Relaxed point defects in CdSiAs2 (I-42d)

Each is one defect in a periodic cell, named by the atoms that it adds and removes. Nearby atoms may have rearranged, and its site needn't be the most stable one. Unless it was free, the lattice is the bulk crystal's, which may come from another functional.

One As vacancy (As23Cd12Si12, charge +3), relaxed in r2SCAN+rVV10:
47
Lattice="-8.8459 2.9486 -5.4444 -2.9486 8.8459 5.4444 2.9486 8.8459 -5.4444" pbc="T T T"
Cd -5.91 8.691 -8.187
Cd -6.168 14.941 -7.956
Si -2.743 11.348 -7.793
As -7.31 12.943 -6.835
As -7.561 7.13 -6.725
As -4.504 10.403 -6.734
Si -5.677 6.314 -5.812
Cd -8.794 14.698 -5.504
Si -5.856 11.801 -5.39
Cd -2.932 14.755 -5.407
Si -5.916 17.662 -5.448
Cd -2.853 8.751 -5.344
As -1.178 10.321 -4.058
As -7.143 10.374 -4.055
As -4.585 13.248 -4.072
As -7.107 16.163 -4.103
As -4.694 7.325 -4.006
As 1.229 7.277 -4.01
Si -5.822 14.736 -2.761
Cd -2.919 5.799 -2.735
Si -0.003 8.804 -2.725
Si -5.931 8.889 -2.735
Cd -8.898 11.825 -2.744
Cd -2.905 11.767 -2.69
As -1.469 1.758 -1.362
As -7.347 7.599 -1.358
As -1.556 7.622 -1.421
As -4.464 10.119 -1.367
As -7.384 13.545 -1.442
As -1.428 13.492 -1.366
As -4.376 15.992 -1.386
As -4.441 4.155 -1.323
As -10.298 10.124 -1.337
Cd -0.265 17.525 -0.164
Si -2.916 2.967 0.044
Cd -0.042 6.085 0.021
Si -2.993 8.866 -0.038
Cd -5.879 11.884 -0.041
Si -2.923 14.715 -0.041
As -1.717 4.535 1.319
As -1.695 10.314 1.288
As -7.65 10.403 1.275
As -4.167 13.261 1.326
As -4.205 7.414 1.361
Si -2.948 11.747 2.628
Si -2.967 5.954 2.732
Cd -5.911 8.918 2.683

One As vacancy (As23Cd12Si12, charge -3), loosely relaxed in r2SCAN+rVV10:
47
Lattice="-8.8459 2.9486 -5.4444 -2.9486 8.8459 5.4444 2.9486 8.8459 -5.4444" pbc="T T T"
Cd -5.945 9.032 -8.301
Cd -5.707 14.294 -8.314
Si -3.171 12.002 -8.122
As -7.37 7.23 -6.998
As -4.404 10.471 -6.719
As -7.409 12.95 -6.729
Si -6.153 5.695 -5.621
Cd -2.991 8.707 -5.364
Si -5.936 11.679 -5.416
Cd -8.815 14.784 -5.444
Si 0.138 11.783 -5.319
Cd -8.087 3.793 -5.007
As 1.309 7.589 -4.319
As -4.831 7.173 -4.165
As -4.659 13.241 -4.157
As -7.116 16.259 -4.086
As -7.195 10.236 -4.038
As -1.225 10.274 -4.05
Si -5.936 8.698 -2.763
Si -5.865 14.735 -2.797
Cd -3.072 5.823 -2.723
Si 0.003 8.758 -2.728
Cd -8.917 11.78 -2.713
Cd -2.962 11.785 -2.746
As -7.37 13.543 -1.472
As -7.407 7.441 -1.425
As -1.505 7.508 -1.372
As -4.466 10.016 -1.409
As -1.493 13.529 -1.373
As -4.392 16.012 -1.424
As -4.341 4.035 -1.279
As -1.311 1.662 -1.247
As -10.394 10.221 -1.138
Cd -5.979 11.779 -0.08
Cd -0.045 5.753 0.027
Cd -5.777 5.85 -0.029
Si -8.817 8.835 -0.047
Si -2.959 8.825 -0.041
Si -2.935 14.802 -0.006
As -7.751 10.429 1.34
As -1.748 10.354 1.305
As -4.251 13.29 1.272
As -4.215 7.438 1.396
As -1.634 4.387 1.643
Cd -5.937 9.05 2.733
Si -3.028 11.84 2.668
Si -2.938 5.999 2.799

One As vacancy (As23Cd12Si12, charge +1), loosely relaxed in r2SCAN+rVV10:
47
Lattice="-8.8459 2.9486 -5.4444 -2.9486 8.8459 5.4444 2.9486 8.8459 -5.4444" pbc="T T T"
Cd -5.851 8.793 -8.09
Cd -6.037 14.846 -8.114
As -7.36 7.071 -6.771
As -4.411 10.596 -6.83
As -7.351 13.015 -6.841
Cd -2.939 8.812 -5.463
Si -5.888 11.79 -5.45
Cd -8.818 14.735 -5.44
Cd -2.935 14.714 -5.392
Si -5.877 17.666 -5.444
Si -5.995 5.75 -5.327
As -4.722 7.347 -4.13
As -7.142 10.319 -4.103
As -1.234 10.323 -4.119
As -4.681 13.257 -4.053
As -7.12 16.201 -4.066
As 1.256 7.313 -4.007
Si -5.946 3.008 -2.81
Cd -2.971 5.932 -2.753
Si -5.891 8.847 -2.753
Si -0.009 8.838 -2.745
Cd -8.816 11.821 -2.74
Cd -2.931 11.795 -2.73
Si -5.914 14.728 -2.681
As -4.451 4.212 -1.411
As -7.336 7.568 -1.379
As -1.478 7.611 -1.385
As -4.411 10.081 -1.381
As -1.444 13.495 -1.363
As -4.399 15.978 -1.359
As -1.442 1.733 -1.332
As -10.271 10.117 -1.332
As -7.398 13.482 -1.302
Cd 0.032 5.905 -0.068
Si -2.966 2.967 -0.03
Si -2.948 8.849 -0.021
Cd -5.864 11.789 -0.02
Si -2.926 14.72 -0.004
Cd -0.079 17.63 -0.015
As -1.737 4.491 1.295
As -1.702 10.314 1.346
As -7.617 10.35 1.343
As -4.194 7.401 1.369
As -4.181 13.274 1.37
Si -2.95 5.946 2.745
Cd -5.895 8.887 2.733
Si -2.925 11.792 2.703

One As vacancy (As23Cd12Si12, charge -1), relaxed in r2SCAN+rVV10:
47
Lattice="-8.8459 2.9486 -5.4444 -2.9486 8.8459 5.4444 2.9486 8.8459 -5.4444" pbc="T T T"
Cd -5.941 9.057 -8.431
Si -3.2 11.683 -8.182
Cd -6.125 14.798 -8.037
As -7.351 7.292 -7.074
As -7.404 12.912 -6.809
As -4.447 10.358 -6.689
Si -6.116 5.894 -5.649
Si -0.009 11.739 -5.465
Cd -2.926 8.666 -5.366
Si -5.918 11.686 -5.439
Cd -8.838 14.713 -5.428
Cd -7.624 3.907 -4.769
As 1.283 7.605 -4.391
As -4.802 7.23 -4.144
As -7.213 10.283 -4.052
As -1.286 10.313 -4.068
As -4.682 13.232 -4.136
As -7.123 16.214 -4.104
Cd -3.029 5.831 -2.78
Si -5.923 8.777 -2.785
Si -0.032 8.77 -2.815
Si -5.905 14.713 -2.764
Cd -8.943 11.743 -2.673
Cd -3.007 11.783 -2.712
As -4.471 4.049 -1.465
As -7.347 7.52 -1.382
As -1.528 7.554 -1.429
As -4.497 10.053 -1.364
As -7.43 13.525 -1.425
As -1.458 13.476 -1.385
As -4.381 15.939 -1.408
As -1.223 1.645 -1.087
As -10.392 10.193 -1.103
Cd 0.016 5.865 -0.094
Cd -5.81 5.801 -0.016
Si -8.813 8.819 -0.021
Si -2.968 8.831 -0.041
Cd -6.022 11.792 -0.014
Si -2.91 14.734 -0.007
As -1.749 4.471 1.319
As -1.749 10.311 1.35
As -4.223 13.241 1.298
As -4.192 7.377 1.378
As -7.621 10.271 1.455
Si -3.009 11.808 2.722
Si -2.917 5.977 2.808
Cd -5.758 8.92 2.879

One Cd vacancy (As24Cd11Si12, charge -2), relaxed in r2SCAN+rVV10:
47
Lattice="-8.8459 2.9486 -5.4444 -2.9486 8.8459 5.4444 2.9486 8.8459 -5.4444" pbc="T T T"
Cd -5.977 8.971 -8.319
As -7.33 7.182 -6.864
As -4.435 10.561 -6.844
As -7.38 13.043 -6.837
Si -5.939 5.877 -5.453
Cd -2.939 8.856 -5.482
Si -5.927 11.787 -5.475
Cd -8.833 8.815 -5.425
Cd -8.836 14.739 -5.428
As -7.227 4.216 -4.366
As 1.31 7.569 -4.321
As -4.672 7.374 -4.112
As -1.256 10.341 -4.083
As -4.675 13.268 -4.109
As -7.124 16.229 -4.072
As -7.165 10.345 -4.04
Cd -8.768 5.766 -2.893
Si -5.924 2.982 -2.808
Si 0.012 8.813 -2.788
Cd -2.956 5.906 -2.732
Si -5.906 8.831 -2.735
Cd -2.973 11.802 -2.72
Si -5.899 14.735 -2.727
Si 0.054 14.758 -2.652
Cd -8.969 11.724 -2.589
As -4.437 4.188 -1.383
As -7.4 7.56 -1.422
As -1.456 7.597 -1.365
As -7.385 13.502 -1.369
As -1.486 13.493 -1.358
As -4.396 15.967 -1.369
As -4.434 10.072 -1.343
As -1.275 1.637 -1.111
As -10.486 10.173 -1.102
Si -2.932 2.93 -0.051
Cd -5.876 5.924 0.006
Si -8.855 8.848 -0.042
Si -2.936 8.837 0.006
Cd -5.927 11.792 0.036
Si -2.918 14.764 0.035
As -1.728 4.41 1.38
As -4.165 7.37 1.401
As -7.579 10.257 1.417
As -1.717 10.324 1.388
As -4.177 13.262 1.375
Si -2.987 11.779 2.783
Cd -5.767 8.927 2.869

One Si vacancy (As24Cd12Si11, charge -4), loosely relaxed in r2SCAN+rVV10:
47
Lattice="-8.8459 2.9486 -5.4444 -2.9486 8.8459 5.4444 2.9486 8.8459 -5.4444" pbc="T T T"
Cd -5.872 11.782 -10.805
Si -2.929 11.671 -8.17
Cd -5.764 9.006 -8.04
Cd -6.038 14.581 -8.007
As -7.361 7.177 -6.804
As -4.517 10.868 -6.709
As -7.32 12.788 -6.612
Cd -3.128 8.979 -5.598
Cd -8.761 14.685 -5.565
Si -5.907 5.877 -5.464
Si -0.028 11.808 -5.451
Si -5.878 17.637 -5.458
Cd -8.751 8.93 -5.271
Cd -3.039 14.58 -5.25
As -6.868 10.389 -4.223
As -4.963 13.151 -4.228
As -4.683 7.369 -4.099
As -1.32 10.337 -4.138
As -7.093 4.422 -4.031
As 1.197 7.413 -3.998
As -7.153 16.242 -4.046
Cd -8.701 11.67 -2.874
Cd -3.087 11.936 -2.878
Si -6.034 8.806 -2.761
Si -5.803 14.735 -2.77
Cd -2.955 5.93 -2.725
Si -0.026 9 -2.668
Si 0.008 14.733 -2.708
Cd -2.952 17.677 -2.717
As -4.42 4.196 -1.387
As -4.411 10.025 -1.445
As -10.284 10.097 -1.361
As -7.38 13.528 -1.426
As -1.503 13.508 -1.357
As -1.459 1.707 -1.342
As -7.371 7.481 -1.312
As -1.457 7.6 -1.349
As -4.458 16.037 -1.286
Cd -5.839 11.813 -0.134
Si -2.96 8.841 -0.026
Si -2.936 14.801 0.019
As -7.529 10.316 1.264
As -1.693 4.404 1.383
As -4.186 7.339 1.353
As -1.696 10.306 1.361
As -4.174 13.268 1.351
Si -2.92 11.79 2.723

One interstitial Si atom (As24Cd12Si13, charge +4), relaxed in r2SCAN+rVV10:
49
Lattice="-8.8459 2.9486 -5.4444 -2.9486 8.8459 5.4444 2.9486 8.8459 -5.4444" pbc="T T T"
Cd -5.858 11.749 -10.818
Cd -5.895 8.814 -8.228
Cd -5.95 14.764 -8.156
As -4.477 10.589 -6.924
As -7.454 7.224 -6.844
As -7.377 13.024 -6.798
Si -6.076 5.921 -5.507
Cd -2.907 9.13 -5.518
Si -5.88 11.793 -5.491
Si -0.002 11.824 -5.403
Cd -8.841 14.688 -5.442
Cd -8.845 8.872 -5.347
Si -2.951 5.882 -5.224
As -4.659 7.413 -4.293
As -4.619 13.249 -4.154
As -7.166 4.459 -4.064
As 1.227 7.373 -4.055
As -7.007 10.269 -4.084
As -7.147 16.213 -4.144
As -1.215 10.357 -4.033
Si -5.893 14.719 -2.901
Si -5.913 2.989 -2.762
Cd -8.88 11.634 -2.842
Si -0.005 8.846 -2.712
Cd -2.923 11.866 -2.742
Si -5.838 8.864 -2.629
Cd -2.918 5.898 -2.467
As -7.331 7.57 -1.384
As -4.293 10.077 -1.391
As -1.401 13.471 -1.368
As -4.437 4.158 -1.346
As -1.445 7.638 -1.29
As -10.313 10.091 -1.335
As -7.345 13.575 -1.329
As -4.461 15.889 -1.31
As -1.479 1.689 -1.23
Si -8.83 8.808 -0.061
Cd -5.853 5.921 -0.001
Cd -5.963 11.498 -0.05
Si -2.805 14.72 -0.028
Si -2.956 8.84 0.083
As -4.189 13.189 1.174
As -1.723 4.458 1.383
As -4.224 7.37 1.425
As -7.686 10.264 1.398
As -1.732 10.37 1.419
Si -2.935 5.917 2.74
Cd -5.834 9 2.687
Si -3.003 11.731 2.841

Cd in place of one Si atom (As24Cd13Si11, charge -2), relaxed in r2SCAN+rVV10:
48
Lattice="-8.8459 2.9486 -5.4444 -2.9486 8.8459 5.4444 2.9486 8.8459 -5.4444" pbc="T T T"
Cd -5.923 11.793 -10.819
Cd -5.881 8.815 -8.277
As -4.349 10.487 -7.045
As -7.511 13.135 -6.953
As -7.364 7.155 -6.82
Si -5.891 5.897 -5.471
Cd -3.061 8.904 -5.499
Cd -5.903 11.789 -5.477
Si -0.056 11.807 -5.472
Si -5.868 17.632 -5.456
Cd -8.832 8.844 -5.407
Cd -8.842 14.707 -5.439
Cd -2.92 14.673 -5.314
As -7.093 4.41 -4.101
As -4.684 7.378 -4.09
As -1.36 10.359 -4.15
As -7.081 16.154 -4.098
As 1.167 7.415 -4.036
As -7.214 10.198 -3.935
As -4.568 13.304 -3.897
Si -5.828 2.864 -2.827
Cd -8.887 5.898 -2.793
Si -0.106 8.949 -2.767
Cd -2.961 5.923 -2.723
Si -5.977 8.756 -2.673
Cd -8.85 11.756 -2.662
Si 0.004 14.739 -2.687
Si -5.798 14.782 -2.684
Cd -2.962 17.699 -2.716
Cd -2.901 11.83 -2.603
As -4.445 4.187 -1.409
As -1.462 7.607 -1.359
As -4.405 10.01 -1.383
As -7.354 13.545 -1.394
As -1.483 1.715 -1.341
As -7.366 7.463 -1.298
As -10.332 10.065 -1.286
As -1.439 13.544 -1.261
As -4.432 16.06 -1.268
Cd -5.819 11.826 -0.116
Si -2.943 8.823 0.007
Si -2.955 14.791 0.014
As -7.501 10.312 1.228
As -1.769 4.449 1.318
As -4.166 7.375 1.405
As -1.715 10.304 1.393
As -4.181 13.28 1.36
Si -2.954 11.795 2.727

Si in place of one Cd atom (As24Cd11Si13, charge +2), relaxed in r2SCAN+rVV10:
48
Lattice="-8.8459 2.9486 -5.4444 -2.9486 8.8459 5.4444 2.9486 8.8459 -5.4444" pbc="T T T"
Cd -5.949 14.764 -8.165
Cd -5.866 8.852 -8.148
Si -2.991 11.714 -8.147
As -7.384 7.147 -6.823
As -7.356 13.055 -6.779
As -4.43 10.508 -6.732
Si -5.948 5.859 -5.512
Cd -2.997 8.754 -5.369
Si -5.913 11.792 -5.432
Si -0.014 11.761 -5.401
Cd -8.823 14.778 -5.448
Si -5.929 17.742 -5.394
As 1.376 7.468 -4.154
As -7.278 4.318 -4.141
As -7.162 10.318 -4.075
As -1.264 10.297 -4.074
As -4.667 13.279 -4.095
As -7.137 16.232 -4.064
As -4.772 7.282 -4.034
Cd -2.96 5.899 -2.73
Si -5.944 8.846 -2.717
Si 0.045 8.904 -2.735
Cd -8.831 11.845 -2.742
Cd -2.986 11.794 -2.739
Si -5.891 14.744 -2.725
Cd -2.952 17.647 -2.737
As -4.404 4.15 -1.391
As -7.456 7.649 -1.366
As -1.432 7.59 -1.429
As -4.433 10.078 -1.374
As -7.354 13.491 -1.35
As -1.465 13.486 -1.403
As -1.38 1.588 -1.298
As -10.42 10.235 -1.306
As -4.424 15.984 -1.336
Si -2.913 8.851 -0.076
Si -2.89 14.748 -0.059
Si -0.004 0.003 -0.004
Cd -5.919 5.899 -0.028
Cd -0.002 5.911 -0.007
Cd -5.826 11.836 0.018
As -4.19 7.398 1.283
As -1.68 10.314 1.303
As -1.721 4.46 1.357
As -7.577 10.349 1.371
As -4.117 13.314 1.406
Si -3.015 5.94 2.69
Si -2.88 11.756 2.695
